Relaxed surfaces of ScTiO (P4/nmm)

Miller indices refer to the conventional cell with roughly a = 3.2 Å, c = 8.0 Å. A slab's termination, or an adsorbate's site, needn't be the most stable one. Unless it was free, the lattice is the bulk crystal's, which may come from another functional.

A (001) slab with H added as an adsorbate (HO16Sc16Ti16), relaxed in r2SCAN with the first 24 atoms held:
49
Lattice="4.4682 4.5575 0 -4.4682 4.5575 0 0 0 28.6115" pbc="T T F"
O -1.117 2.279 6.207
O -3.351 4.558 6.207
O 1.117 4.558 6.207
O -1.117 6.836 6.207
Sc 1.117 2.279 6.454
Sc -1.117 4.558 6.454
Sc 3.351 4.558 6.454
Sc 1.117 6.836 6.454
Ti -1.117 2.279 8.398
Ti -3.351 4.558 8.398
Ti 1.117 4.558 8.398
Ti -1.117 6.836 8.398
Ti 1.117 2.279 9.858
Ti -1.117 4.558 9.858
Ti 3.351 4.558 9.858
Ti 1.117 6.836 9.858
Sc -1.117 2.279 11.867
Sc -3.351 4.558 11.867
Sc 1.117 4.558 11.867
Sc -1.117 6.836 11.867
O 1.117 2.279 12.049
O -1.117 4.558 12.049
O 3.351 4.558 12.049
O 1.117 6.836 12.049
O -1.127 2.284 14.05
O -3.341 4.552 14.05
O 1.126 4.562 14.077
O -1.126 6.832 14.077
Sc 1.124 2.284 14.24
Sc 3.345 4.553 14.24
Sc -1.114 4.561 14.256
Sc 1.114 6.833 14.256
Ti -1.004 2.262 16.208
Ti -3.464 4.574 16.207
Ti 1.072 4.552 16.293
Ti -1.072 6.841 16.292
Ti -1.238 4.506 17.696
Ti 1.239 6.889 17.696
Ti 1.16 2.236 17.756
Ti 3.309 4.6 17.756
Sc 1.127 4.568 19.617
Sc -1.127 6.826 19.617
O -1.015 4.638 19.745
O 1.017 6.756 19.745
O 1.081 2.237 19.928
O 3.386 4.599 19.927
Sc -1.174 2.353 19.967
Sc -3.294 4.485 19.967
H -2.236 3.42 21.455

A (001) slab with H added as an adsorbate (HO16Sc16Ti16, net moment 0.3 μB), relaxed in r2SCAN with the first 24 atoms held:
49
Lattice="4.4682 4.5575 0 -4.4682 4.5575 0 0 0 28.6115" pbc="T T F"
O -1.117 2.279 6.207
O -3.351 4.558 6.207
O 1.117 4.558 6.207
O -1.117 6.836 6.207
Sc 1.117 2.279 6.454
Sc -1.117 4.558 6.454
Sc 3.351 4.558 6.454
Sc 1.117 6.836 6.454
Ti -1.117 2.279 8.398
Ti -3.351 4.558 8.398
Ti 1.117 4.558 8.398
Ti -1.117 6.836 8.398
Ti 1.117 2.279 9.858
Ti -1.117 4.558 9.858
Ti 3.351 4.558 9.858
Ti 1.117 6.836 9.858
Sc -1.117 2.279 11.867
Sc -3.351 4.558 11.867
Sc 1.117 4.558 11.867
Sc -1.117 6.836 11.867
O 1.117 2.279 12.049
O -1.117 4.558 12.049
O 3.351 4.558 12.049
O 1.117 6.836 12.049
O -3.349 4.558 14.024
O -1.115 2.279 14.067
O 1.119 4.558 14.094
O -1.115 6.836 14.067
Sc 1.119 2.297 14.247
Sc -1.099 4.558 14.247
Sc 3.338 4.558 14.247
Sc 1.119 6.818 14.247
Ti -3.347 4.558 16.129
Ti -1.116 2.278 16.271
Ti -1.116 6.837 16.271
Ti 1.121 4.558 16.353
Ti 1.119 2.173 17.722
Ti -1.235 4.558 17.726
Ti 3.477 4.558 17.726
Ti 1.119 6.942 17.722
Sc 1.12 4.558 19.612
Sc -1.114 2.28 19.712
Sc -1.114 6.835 19.712
O -1.086 4.558 19.84
O 3.327 4.558 19.842
O 1.121 2.307 19.853
O 1.121 6.808 19.853
Sc -3.349 4.558 20.041
H -3.34 4.558 21.917
